Relaxed structures from a DFT study of these cases:
- an NbOI2-type monolayer of NbOCl2 in its polar form
- an NbOI2-type monolayer of NbOCl2 at the transition state of uniform polarization reversal

They can include metastable forms, forms that only their symmetry keeps from distorting, and reference structures, such as a clean host or a free molecule. Many lattices were held, and may come from another functional.

A free-standing sheet (4 Cl, 2 Nb and 2 O atoms), relaxed in r2SCAN+rVV10 with the lattice free:
8
Lattice="3.8656 0 0 0 6.6802 0 0 0 18" pbc="T T F"
Cl 0.017 0 7.048
Cl 3.858 3.34 7.317
Nb 0.152 1.464 9
O 1.967 1.521 9
Nb 0.152 5.217 9
O 1.967 5.159 9
Cl 3.858 3.34 10.683
Cl 0.017 0 10.952

A free-standing sheet (4 Cl, 2 Nb and 2 O atoms), relaxed in r2SCAN+rVV10:
8
Lattice="3.8656 0 0 0 6.6802 0 0 0 18" pbc="T T F"
Cl 0.049 0 7.045
Cl 0.049 3.34 7.312
Nb 0.049 1.464 9
O 1.982 1.517 9
Nb 0.049 5.217 9
O 1.982 5.163 9
Cl 0.049 3.34 10.688
Cl 0.049 0 10.955

A free-standing sheet (4 Cl, 2 Nb and 2 O atoms), relaxed in r2SCAN+rVV10:
8
Lattice="3.8656 0 0 0 6.6802 0 0 0 18" pbc="T T F"
Cl 0.018 0 7.081
Cl 3.858 3.34 7.35
Nb 0.152 1.463 9.033
O 1.967 1.521 9.034
Nb 0.152 5.217 9.033
O 1.967 5.16 9.032
Cl 3.858 3.341 10.716
Cl 0.018 0 10.985

A free-standing sheet (4 Cl, 2 Nb and 2 O atoms), relaxed in r2SCAN+rVV10:
8
Lattice="3.8656 0 0 0 6.6802 0 0 0 18" pbc="T T F"
Cl 0.049 0 7.044
Cl 0.049 3.34 7.32
O 1.973 1.502 9
Nb 3.796 1.46 9
Nb 0.168 5.22 9
O 1.991 5.179 9
Cl 0.049 3.34 10.68
Cl 0.049 0 10.956

A free-standing sheet (4 Cl, 2 Nb and 2 O atoms), relaxed in r2SCAN+rVV10 while held at one point of the path of reversal:
8
Lattice="3.8656 0 0 0 6.6802 0 0 0 18" pbc="T T F"
Cl 0.049 0 7.077
Cl 0.049 3.34 7.353
O 1.973 1.501 9.033
Nb 3.796 1.46 9.033
Nb 0.168 5.22 9.033
O 1.991 5.178 9.032
Cl 0.049 3.34 10.712
Cl 0.049 0 10.989

A free-standing sheet (4 Cl, 2 Nb and 2 O atoms), relaxed in PBEsol with the lattice free:
8
Lattice="3.8683 0 0 0 6.6504 0 0 0 18" pbc="T T F"
Cl 0.017 0 7.068
Cl 3.858 3.325 7.33
Nb 0.153 1.464 9
O 1.972 1.519 9
O 1.972 5.132 9
Nb 0.153 5.187 9
Cl 3.858 3.325 10.67
Cl 0.017 0 10.932

A free-standing sheet (4 Cl, 2 Nb and 2 O atoms), relaxed in PBEsol:
8
Lattice="3.8683 0 0 0 6.6504 0 0 0 18" pbc="T T F"
Cl 0.049 0 7.065
Cl 0.049 3.325 7.324
Nb 0.049 1.463 9
O 1.983 1.515 9
O 1.983 5.135 9
Nb 0.049 5.187 9
Cl 0.049 3.325 10.676
Cl 0.049 0 10.935

A free-standing sheet (4 Cl, 2 Nb and 2 O atoms), relaxed in PBEsol:
8
Lattice="3.8683 0 0 0 6.6504 0 0 0 18" pbc="T T F"
Cl 0.017 0 7.101
Cl 3.857 3.325 7.363
Nb 0.153 1.463 9.033
O 1.972 1.519 9.033
O 1.972 5.132 9.032
Nb 0.153 5.187 9.033
Cl 3.857 3.325 10.703
Cl 0.017 0 10.965

A free-standing sheet (4 Cl, 2 Nb and 2 O atoms), relaxed in PBEsol:
8
Lattice="3.8683 0 0 0 6.6504 0 0 0 18" pbc="T T F"
Cl 0.049 0 7.063
Cl 0.049 3.325 7.334
O 1.97 1.497 9
Nb 3.798 1.46 9
Nb 0.169 5.191 9
O 1.996 5.153 9
Cl 0.049 3.325 10.666
Cl 0.049 0 10.937

A free-standing sheet (4 Cl, 2 Nb and 2 O atoms), relaxed in PBEsol while held at one point of the path of reversal:
8
Lattice="3.8683 0 0 0 6.6504 0 0 0 18" pbc="T T F"
Cl 0.049 0 7.096
Cl 0.049 3.325 7.366
O 1.971 1.498 9.032
Nb 3.797 1.459 9.033
Nb 0.169 5.19 9.033
O 1.996 5.154 9.033
Cl 0.049 3.325 10.699
Cl 0.049 0 10.97

A free-standing sheet (4 Cl, 2 Nb and 2 O atoms), relaxed in LDA with the lattice free:
8
Lattice="3.8211 0 0 0 6.5904 0 0 0 18" pbc="T T F"
Cl 0.028 0 7.076
Cl 0.013 3.295 7.33
Nb 0.107 1.454 9
O 1.957 1.522 9
Nb 0.107 5.137 9
O 1.957 5.069 9
Cl 0.013 3.295 10.67
Cl 0.028 0 10.924

A free-standing sheet (4 Cl, 2 Nb and 2 O atoms), relaxed in LDA:
8
Lattice="3.8211 0 0 0 6.5904 0 0 0 18" pbc="T T F"
Cl 0.049 0 7.075
Cl 0.049 3.295 7.328
Nb 0.049 1.453 9
O 1.959 1.521 9
Nb 0.049 5.137 9
O 1.959 5.069 9
Cl 0.049 3.295 10.672
Cl 0.049 0 10.925

A free-standing sheet (4 Cl, 2 Nb and 2 O atoms), relaxed in LDA:
8
Lattice="3.8211 0 0 0 6.5904 0 0 0 18" pbc="T T F"
Cl 0.028 0 7.109
Cl 0.013 3.296 7.362
Nb 0.108 1.454 9.033
O 1.957 1.523 9.03
Nb 0.107 5.137 9.033
O 1.957 5.067 9.035
Cl 0.013 3.295 10.703
Cl 0.028 0.001 10.956

A free-standing sheet (4 Cl, 2 Nb and 2 O atoms), relaxed in LDA:
8
Lattice="3.8211 0 0 0 6.5904 0 0 0 18" pbc="T T F"
Cl 0.049 0 7.075
Cl 0.049 3.295 7.329
O 1.949 1.518 9
Nb 3.82 1.453 9
Nb 0.099 5.138 9
O 1.969 5.073 9
Cl 0.049 3.295 10.671
Cl 0.049 0 10.925

A free-standing sheet (4 Cl, 2 Nb and 2 O atoms), relaxed in LDA while held at one point of the path of reversal:
8
Lattice="3.8211 0 0 0 6.5904 0 0 0 18" pbc="T T F"
Cl 0.049 0 7.108
Cl 0.048 3.295 7.362
Nb 0.098 1.452 9.033
O 1.969 1.517 9.033
O 1.95 5.074 9.033
Nb 3.82 5.137 9.033
Cl 0.048 3.295 10.703
Cl 0.049 0 10.958
